Relaxed surfaces of Bi2AsTe (R-3m)

Miller indices refer to the conventional cell with roughly a = 4.5 Å, c = 20.6 Å. A slab's termination, or an adsorbate's site, needn't be the most stable one. Unless it was free, the lattice is the bulk crystal's, which may come from another functional.

A (0001) slab (2 As, 4 Bi and 2 Te atoms), relaxed in RPBE with the first 3 atoms held:
8
Lattice="4.5744 0 0 -2.2872 3.9615 0 0 0 26.4159" pbc="T T F"
As 2.287 1.321 10.708
Bi 0 0 12.23
Te 0 2.641 14.186
Te 0 0 7.209
Bi 0 2.641 8.835
Bi 2.287 1.321 16.064
As 0 0 17.652
Bi 0 2.641 18.88

A (0001) slab with H added as an adsorbate (6 As, 12 Bi, 1 H and 6 Te atoms), relaxed in RPBE with the first 15 atoms held:
25
Lattice="0 7.9231 0 -6.8616 3.9615 0 0 0 26.4159" pbc="T T F"
Te 0 0 5.959
Te -2.287 3.962 5.959
Te -4.574 7.923 5.959
Bi -4.574 2.641 7.585
Bi 0 2.641 7.585
Bi -2.287 6.603 7.585
As -2.287 1.321 9.458
As -4.574 5.282 9.458
As 0 5.282 9.458
Bi 0 0 10.98
Bi -2.287 3.962 10.98
Bi -4.574 7.923 10.98
Te -4.574 2.641 12.936
Te 0 2.641 12.936
Te -2.287 6.603 12.936
Bi -4.574 5.512 14.74
Bi -2.354 1.443 15.191
Bi -6.795 9.366 15.191
As -4.574 7.823 16.471
As -6.262 3.687 16.978
As -2.887 3.687 16.978
Bi -0.265 2.699 17.469
Bi -2.022 6.661 17.469
Bi -4.574 10.535 18.934
H -4.574 4.224 19.833

A (0001) slab with H added as an adsorbate (6 As, 12 Bi, 1 H and 6 Te atoms), relaxed in RPBE with the first 15 atoms held:
25
Lattice="0 7.9231 0 -6.8616 3.9615 0 0 0 26.4159" pbc="T T F"
Te 0 0 5.959
Te -2.287 3.962 5.959
Te -4.574 7.923 5.959
Bi -4.574 2.641 7.585
Bi 0 2.641 7.585
Bi -2.287 6.603 7.585
As -2.287 1.321 9.458
As -4.574 5.282 9.458
As 0 5.282 9.458
Bi 0 0 10.98
Bi -2.287 3.962 10.98
Bi -4.574 7.923 10.98
Te -4.574 2.641 12.936
Te 0 2.641 12.936
Te -2.287 6.603 12.936
Bi -4.481 5.228 14.829
Bi 0 5.39 14.829
Bi -2.381 9.19 14.829
Bi 0 2.641 16.607
As -2.757 4.233 16.906
As 0 7.38 16.906
As -4.104 8.195 16.906
Bi -4.574 2.641 18.375
Bi -2.287 6.603 18.375
H 0 2.641 18.463

A (0001) slab (6 As, 12 Bi and 6 Te atoms), relaxed in RPBE with the first 15 atoms held:
24
Lattice="0 7.9231 0 -6.8616 3.9615 0 0 0 26.4159" pbc="T T F"
Te 0 0 5.959
Te -2.287 3.962 5.959
Te -4.574 7.923 5.959
Bi -4.574 2.641 7.585
Bi 0 2.641 7.585
Bi -2.287 6.603 7.585
As -2.287 1.321 9.458
As -4.574 5.282 9.458
As 0 5.282 9.458
Bi 0 0 10.98
Bi -2.287 3.962 10.98
Bi -4.574 7.923 10.98
Te -4.574 2.641 12.936
Te 0 2.641 12.936
Te -2.287 6.603 12.936
Bi -4.574 5.152 14.667
Bi -2.152 1.39 15.267
Bi -0.135 5.352 15.267
As -4.574 7.871 16.465
As -6.183 3.573 17.025
As -2.966 3.573 17.025
Bi -0.247 2.687 17.459
Bi -2.04 6.649 17.459
Bi -4.574 9.766 18.532
